Relaxed point defects in BaPtTeO6 (P312)

Each is one defect in a periodic cell, named by the atoms that it adds and removes. Nearby atoms may have rearranged, and its site needn't be the most stable one. Unless it was free, the lattice is the bulk crystal's, which may come from another functional.

One Ba vacancy (Ba15O96Pt16Te16, charge -2), relaxed in r2SCAN:
143
Lattice="10.511 9.1028 0 -10.511 9.1028 0 0 9.1028 11.6626" pbc="T T T"
Ba -2.595 4.488 0.001
Ba -5.338 9.097 0.007
Ba 0.002 9.1 -0.001
Ba -2.598 13.729 0
O 0.669 4.604 1.842
O -1.597 6.229 1.817
O 3.649 6.212 1.82
O -4.32 7.385 1.831
O 0.936 7.378 1.814
O 6.189 7.369 1.839
O -1.958 9.169 1.821
O 3.304 9.161 1.797
O -4.239 10.766 1.83
O 1.026 10.783 1.806
O 6.289 10.782 1.824
O -6.954 11.914 1.833
O -1.702 11.946 1.825
O 3.568 11.948 1.81
O -4.594 13.698 1.824
O 0.662 13.712 1.828
O 5.942 13.713 1.837
O -7.178 9.14 1.896
O 8.555 9.133 1.859
O -9.511 10.773 1.865
O 8.806 11.972 1.889
O -1.629 15.294 1.891
O 3.663 15.322 1.853
O 0.953 16.494 1.865
Pt 0.003 3.035 2.948
Te 0.002 6.072 2.916
Pt -2.62 7.595 2.905
Pt 2.632 7.592 2.895
Te -7.919 10.603 2.92
Te -2.632 10.63 2.912
Te 2.634 10.629 2.884
Te 7.906 10.598 2.911
Pt -5.272 12.127 2.918
Pt 0 12.148 2.908
Pt 5.267 12.137 2.912
Te -5.26 15.16 2.916
Te 0.008 15.201 2.918
Te 5.268 15.175 2.931
Pt -2.632 16.688 2.947
Pt 2.629 16.679 2.956
O -0.663 4.64 4.031
O 1.61 6.241 3.997
O -0.922 7.407 3.983
O 4.315 7.381 3.993
O -3.293 9.158 3.997
O 1.962 9.166 3.974
O -6.304 10.785 4.015
O -1.03 10.78 3.999
O 4.229 10.77 3.986
O -8.82 11.925 4.04
O -3.57 11.928 4.008
O 1.7 11.934 3.983
O 6.941 11.903 4.012
O -5.951 13.698 3.996
O -0.643 13.708 4.01
O 4.613 13.705 4.019
O -3.685 15.307 4.029
O 1.603 15.316 4.041
O 6.889 15.324 3.996
O -0.951 16.471 4.049
O 4.353 16.469 4.038
O -3.298 18.259 4.034
O -1.028 19.895 4.046
O 1.969 18.242 4.051
Ba -5.254 9.132 5.831
Ba 0.011 9.109 5.829
Ba 5.256 9.103 5.83
Ba 2.635 13.63 5.833
Ba 7.877 13.63 5.828
Ba -7.907 13.657 5.838
Ba -2.601 13.658 5.823
Ba -0.009 18.211 5.833
O 0.952 7.366 7.611
O -1.967 9.141 7.611
O 3.298 9.155 7.627
O -4.205 10.785 7.648
O 1.029 10.794 7.615
O -1.69 11.927 7.624
O 3.572 11.901 7.648
O 0.664 13.744 7.632
O 5.9 13.703 7.643
O -6.825 15.306 7.632
O 8.909 15.315 7.619
O 6.16 16.467 7.623
O 0.644 22.809 7.65
O -4.558 13.697 7.666
O -1.607 15.344 7.665
O 3.623 15.322 7.666
O -4.313 16.483 7.667
O 0.924 16.511 7.68
O -1.961 18.269 7.686
O 3.296 18.26 7.666
O -4.229 19.871 7.676
O 1.033 19.881 7.662
O -1.699 21.035 7.678
O 3.573 21.03 7.653
Te -2.59 10.603 8.743
Te 2.606 10.597 8.749
Pt -5.237 12.127 8.744
Pt -0.001 12.139 8.715
Pt 5.244 12.135 8.75
Te -5.25 15.16 8.745
Te 0 15.176 8.747
Te 5.244 15.173 8.731
Pt -7.878 16.687 8.713
Pt 7.884 16.678 8.705
Te 2.635 19.732 8.749
Te -0.007 24.302 8.742
Pt -2.631 16.694 8.765
Pt 2.623 16.697 8.757
Te -2.634 19.73 8.777
Pt 0.002 21.248 8.752
O -0.999 10.774 9.799
O -3.555 11.914 9.83
O 1.708 11.972 9.772
O -5.916 13.698 9.836
O -0.667 13.708 9.821
O 4.57 13.711 9.825
O -3.648 15.315 9.841
O 1.598 15.332 9.845
O 6.85 15.321 9.808
O -6.188 16.472 9.821
O -0.935 16.482 9.847
O 4.322 16.486 9.831
O 9.56 16.492 9.795
O -8.555 18.235 9.801
O 7.181 18.242 9.767
O 1.961 18.271 9.841
O -6.288 19.883 9.837
O 4.241 19.869 9.832
O 1.704 21.048 9.835
O -0.661 22.813 9.832
O 1.631 24.394 9.767
O -3.304 18.262 9.863
O -1.025 19.884 9.855
O -3.567 21.049 9.852
Ba 2.597 13.589 11.661
Ba 5.34 18.2 11.655
Ba 2.6 22.832 11.66
